Relaxed surfaces of Fe3Co (Fm-3m)

Miller indices refer to the conventional cell with roughly a = 5.7 Å. A slab's termination, or an adsorbate's site, needn't be the most stable one. Unless it was free, the lattice is the bulk crystal's, which may come from another functional.

A (110) slab with C added as an adsorbate (1 C, 10 Co and 30 Fe atoms, net moment 95.4 μB), relaxed in RPBE with the first 24 atoms held:
41
Lattice="4.0679 5.7529 0 -4.0679 5.7529 0 0 0 22.2758" pbc="T T F"
Fe 0 0 5.771
Fe -2.034 4.296 5.84
Fe 2.034 4.296 5.84
Fe 0 5.753 5.771
Fe -2.034 7.21 5.84
Fe 2.034 7.21 5.84
Co 0 2.876 5.921
Co 0 8.629 5.921
Fe 0 1.425 7.85
Fe 0 4.328 7.85
Co -2.034 5.753 7.836
Co 2.034 5.753 7.836
Fe 0 7.177 7.85
Fe 0 10.081 7.85
Fe -2.034 2.876 7.857
Fe 2.034 2.876 7.857
Fe 0 0 9.888
Co 0 2.876 9.888
Fe -2.034 4.314 9.888
Fe 2.034 4.314 9.888
Fe 0 5.753 9.888
Fe -2.034 7.192 9.888
Fe 2.034 7.192 9.888
Co 0 8.629 9.888
Fe -2.021 2.87 11.929
Fe 2.021 2.87 11.929
Fe 0 4.363 11.885
Co -2.039 5.75 11.944
Co 2.039 5.75 11.944
Fe 0 7.179 11.929
Fe 0 10.038 11.888
Fe 0 1.42 11.969
Co 0 3.182 13.899
Fe -2.05 4.299 13.938
Fe 2.05 4.299 13.938
Co 0 8.575 13.862
Fe 0 11.247 13.935
Fe 0 5.809 14.022
Fe -2.104 7.199 13.977
Fe 2.104 7.199 13.977
C 0 1.47 14.38

A (110) slab with C added as an adsorbate (1 C, 10 Co and 30 Fe atoms, net moment 95.4 μB), relaxed in RPBE with the first 24 atoms held:
41
Lattice="4.0679 5.7529 0 -4.0679 5.7529 0 0 0 22.2758" pbc="T T F"
Fe 0 0 5.771
Fe -2.034 4.296 5.84
Fe 2.034 4.296 5.84
Fe 0 5.753 5.771
Fe -2.034 7.21 5.84
Fe 2.034 7.21 5.84
Co 0 2.876 5.921
Co 0 8.629 5.921
Fe 0 1.425 7.85
Fe 0 4.328 7.85
Co -2.034 5.753 7.836
Co 2.034 5.753 7.836
Fe 0 7.177 7.85
Fe 0 10.081 7.85
Fe -2.034 2.876 7.857
Fe 2.034 2.876 7.857
Fe 0 0 9.888
Co 0 2.876 9.888
Fe -2.034 4.314 9.888
Fe 2.034 4.314 9.888
Fe 0 5.753 9.888
Fe -2.034 7.192 9.888
Fe 2.034 7.192 9.888
Co 0 8.629 9.888
Fe 0.008 1.425 11.929
Fe 2.032 2.905 11.901
Fe -0.011 4.328 11.929
Co 2.033 5.753 11.939
Fe -0.011 7.178 11.929
Fe 2.032 8.601 11.901
Fe 0.008 10.081 11.929
Co -2.036 5.753 11.955
Co -0.001 2.875 13.844
Co -0.001 8.631 13.844
Fe 2.032 4.371 13.944
Fe 2.032 7.135 13.944
Fe -2.034 4.017 13.988
Fe -3.95 5.753 14.011
Fe -0.121 5.753 14.007
Fe -2.034 7.489 13.988
C -2.035 5.753 14.485

A (110) slab with CH3 added as an adsorbate (1 C, 10 Co, 30 Fe and 3 H atoms, net moment 97.2 μB), relaxed in RPBE with the first 24 atoms held:
44
Lattice="4.0679 5.7529 0 -4.0679 5.7529 0 0 0 22.2758" pbc="T T F"
Fe 0 0 5.771
Fe -2.034 4.296 5.84
Fe 2.034 4.296 5.84
Fe 0 5.753 5.771
Fe -2.034 7.21 5.84
Fe 2.034 7.21 5.84
Co 0 2.876 5.921
Co 0 8.629 5.921
Fe 0 1.425 7.85
Fe 0 4.328 7.85
Co -2.034 5.753 7.836
Co 2.034 5.753 7.836
Fe 0 7.177 7.85
Fe 0 10.081 7.85
Fe -2.034 2.876 7.857
Fe 2.034 2.876 7.857
Fe 0 0 9.888
Co 0 2.876 9.888
Fe -2.034 4.314 9.888
Fe 2.034 4.314 9.888
Fe 0 5.753 9.888
Fe -2.034 7.192 9.888
Fe 2.034 7.192 9.888
Co 0 8.629 9.888
Fe 0 1.425 11.923
Fe -2.031 2.887 11.923
Fe 0.001 4.327 11.922
Co -2.036 5.753 11.943
Co 2.041 5.753 11.938
Fe 0.001 7.179 11.922
Fe -2.031 8.619 11.923
Fe 0 10.08 11.922
Co -0.007 2.889 13.843
Co -0.008 8.617 13.843
Fe 2.043 4.279 13.92
Fe 2.044 7.227 13.92
Fe -2.043 4.307 13.981
Fe -4.054 5.752 14.022
Fe 0.049 5.753 13.987
Fe -2.043 7.199 13.981
C -2.623 5.751 15.691
H -2.08 4.869 16.099
H -2.06 6.629 16.083
H -3.597 5.767 16.222

A (110) slab with CH3 added as an adsorbate (1 C, 10 Co, 30 Fe and 3 H atoms, net moment 97.2 μB), relaxed in RPBE with the first 24 atoms held:
44
Lattice="4.0679 5.7529 0 -4.0679 5.7529 0 0 0 22.2758" pbc="T T F"
Fe 0 0 5.771
Fe -2.034 4.296 5.84
Fe 2.034 4.296 5.84
Fe 0 5.753 5.771
Fe -2.034 7.21 5.84
Fe 2.034 7.21 5.84
Co 0 2.876 5.921
Co 0 8.629 5.921
Fe 0 1.425 7.85
Fe 0 4.328 7.85
Co -2.034 5.753 7.836
Co 2.034 5.753 7.836
Fe 0 7.177 7.85
Fe 0 10.081 7.85
Fe -2.034 2.876 7.857
Fe 2.034 2.876 7.857
Fe 0 0 9.888
Co 0 2.876 9.888
Fe -2.034 4.314 9.888
Fe 2.034 4.314 9.888
Fe 0 5.753 9.888
Fe -2.034 7.192 9.888
Fe 2.034 7.192 9.888
Co 0 8.629 9.888
Fe -0.002 1.432 11.931
Fe -2.023 2.876 11.918
Fe 2.028 2.876 11.923
Fe -0.002 4.321 11.931
Co 2.036 5.743 11.94
Co -2.032 5.763 11.94
Fe 0 7.182 11.915
Fe 0 10.077 11.915
Co 0.042 8.629 13.837
Co 0.007 2.876 13.925
Fe -2.025 4.313 13.918
Fe 2.043 7.193 13.918
Fe 2.028 4.292 13.962
Fe -0.01 5.782 13.97
Fe -2.04 7.214 13.962
Fe -0.01 11.477 13.97
C 1.329 2.876 15.633
H 1.89 3.758 16.026
H -2.178 7.747 16.026
H 0.36 2.876 16.168

A (310) slab (12 Co and 36 Fe atoms, net moment 123.3 μB), relaxed in r2SCAN:
48
Lattice="5.6765 0 0 0 8.9753 0 0 0 24.0129" pbc="T T F"
Fe 0 0.241 7.041
Co 2.838 0.034 7.196
Fe 1.412 4.511 7.151
Fe 4.264 4.511 7.151
Fe 2.838 2.625 7.821
Fe 1.403 7.232 7.927
Fe 4.274 7.232 7.927
Co 0 2.719 7.992
Fe 0 5.403 8.833
Co 2.838 5.402 8.826
Fe 1.407 0.912 8.873
Fe 4.269 0.912 8.873
Co 0 8.075 9.748
Fe 1.428 3.587 9.759
Fe 4.248 3.587 9.759
Fe 2.838 8.06 9.752
Fe 0 1.803 10.675
Co 2.838 1.801 10.658
Fe 1.419 6.285 10.665
Fe 4.257 6.285 10.665
Fe 1.42 0 11.549
Fe 4.257 0 11.549
Co 0 4.49 11.542
Fe 2.838 4.492 11.546
Fe 1.418 2.693 12.464
Fe 4.258 2.693 12.464
Fe 0 7.176 12.467
Co 2.838 7.178 12.47
Fe 2.838 0.89 13.338
Fe 1.419 5.383 13.347
Fe 4.257 5.383 13.347
Co 0 0.892 13.355
Fe 0 3.608 14.261
Co 2.838 3.593 14.265
Fe 1.41 8.081 14.254
Fe 4.267 8.081 14.254
Fe 1.431 1.781 15.14
Fe 4.245 1.781 15.14
Co 0 6.266 15.187
Fe 2.838 6.265 15.18
Co 2.838 8.949 16.021
Fe 1.436 4.435 16.086
Fe 4.241 4.435 16.086
Fe 0 0.068 16.192
Co 0 2.658 16.816
Fe 1.426 7.157 16.862
Fe 4.251 7.157 16.862
Fe 2.838 2.452 16.971

A (531) slab (11 Co and 33 Fe atoms, net moment 111.8 μB), relaxed in r2SCAN with the first 16 atoms held:
44
Lattice="6.9523 0 0 -1.1587 6.855 0 0 0 24.4546" pbc="T T F"
Co 2.317 2.742 10.428
Fe 1.159 4.896 10.668
Fe 1.159 0.196 10.908
Fe 0 2.35 11.148
Co 5.794 4.505 11.388
Fe 4.635 6.659 11.628
Fe 4.635 1.959 11.868
Fe 3.476 4.113 12.107
Co 2.317 6.267 12.347
Fe 2.317 1.567 12.587
Fe 1.159 3.721 12.827
Fe 0 5.876 13.067
Co 0 1.175 13.307
Fe 5.794 3.33 13.547
Fe 4.635 5.484 13.787
Fe 4.635 0.783 14.026
Fe -0.971 6.6 7.13
Fe 5.797 2.026 7.377
Co 4.706 4.273 7.67
Fe 3.526 6.427 7.815
Fe 3.455 1.725 7.93
Fe 2.378 3.946 8.26
Co 1.156 6.083 8.52
Fe 1.145 1.382 8.738
Fe 0.022 3.573 8.891
Fe 5.808 5.681 9.276
Co 5.798 0.975 9.463
Fe 4.645 3.121 9.707
Fe 3.474 5.289 9.945
Fe 3.471 0.597 10.174
Co 3.486 2.938 14.289
Fe 2.32 5.08 14.509
Fe 2.303 0.387 14.757
Fe 1.152 2.553 14.966
Co -0.002 4.696 15.215
Fe 5.767 6.799 15.529
Fe 5.795 2.123 15.776
Fe 4.665 4.341 15.959
Co 3.423 6.465 16.116
Fe 3.46 1.75 16.434
Fe 2.319 3.953 16.727
Fe 1.096 6.111 16.851
Co 1.151 1.468 16.976
Fe -0.013 3.602 17.29

A (531) slab (11 Co and 33 Fe atoms, net moment 112 μB), relaxed in r2SCAN with the first 16 atoms held:
44
Lattice="6.9523 0 0 -1.1587 6.855 0 0 0 24.4546" pbc="T T F"
Fe 2.317 3.917 10.428
Co 1.159 6.072 10.668
Fe 1.159 1.371 10.908
Fe 0 3.525 11.148
Fe 5.794 5.68 11.388
Co 5.794 0.979 11.628
Fe 4.635 3.134 11.868
Fe 3.476 5.288 12.107
Fe 3.476 0.588 12.347
Co 2.317 2.742 12.587
Fe 1.159 4.896 12.827
Fe 1.159 0.196 13.067
Fe 0 2.35 13.307
Co 5.794 4.505 13.547
Fe 4.635 6.659 13.787
Fe 4.635 1.959 14.026
Fe 0.019 1.13 7.215
Fe 5.843 3.286 7.297
Fe 4.676 5.475 7.645
Co 4.694 0.77 7.885
Fe 3.478 2.879 8.024
Fe 2.305 5.079 8.135
Fe 2.335 0.403 8.487
Co 1.16 2.565 8.747
Fe 0.019 4.709 8.962
Fe -1.136 6.849 9.237
Fe 5.799 2.164 9.482
Co 4.628 4.3 9.693
Fe 3.465 6.446 9.951
Fe 3.47 1.762 10.181
Fe 3.487 4.123 14.271
Co 2.331 6.275 14.517
Fe 2.313 1.557 14.761
Fe 1.148 3.721 14.987
Fe -0.013 5.884 15.193
Co -0.017 1.155 15.481
Fe 5.765 3.301 15.736
Fe 4.674 5.494 16.073
Fe 4.634 0.829 16.187
Co 3.42 2.959 16.365
Fe 2.295 5.126 16.621
Fe 2.221 0.39 16.91
Fe 1.093 2.645 17.063
Co -0.038 4.817 17.218

A (331) slab (8 Co and 24 Fe atoms, net moment 81.1 μB), relaxed in r2SCAN with the first 12 atoms held:
32
Lattice="4.0139 0 0 2.0069 8.7481 0 0 0 24.2326" pbc="T T F"
Co 4.014 3.683 10.326
Fe 2.007 2.302 10.651
Fe 4.014 0.921 10.977
Fe 4.014 8.288 11.302
Co 2.007 6.906 11.628
Fe 4.014 5.525 11.954
Fe 2.007 4.144 12.279
Fe 4.014 2.763 12.605
Co 2.007 1.381 12.93
Fe 0 0 13.256
Fe 4.014 7.367 13.581
Fe 2.007 5.986 13.907
Fe 2.007 8.707 7.182
Fe 4.014 7.24 7.439
Co 2.007 5.97 7.825
Fe 4.014 4.604 8.064
Fe 2.007 3.187 8.249
Fe 4.014 1.875 8.768
Co 2.007 0.497 8.943
Fe 2.007 7.839 9.344
Fe 4.014 6.44 9.681
Fe 2.007 5.043 9.999
Co 4.014 4.618 14.248
Fe 2.007 3.236 14.559
Fe 4.014 1.83 14.881
Fe 2.007 0.405 15.302
Co 2.007 7.792 15.485
Fe 4.014 6.481 15.864
Fe 2.007 5.117 16.281
Fe 4.014 3.679 16.478
Co 2.007 2.336 16.719
Fe 4.014 0.942 17.027
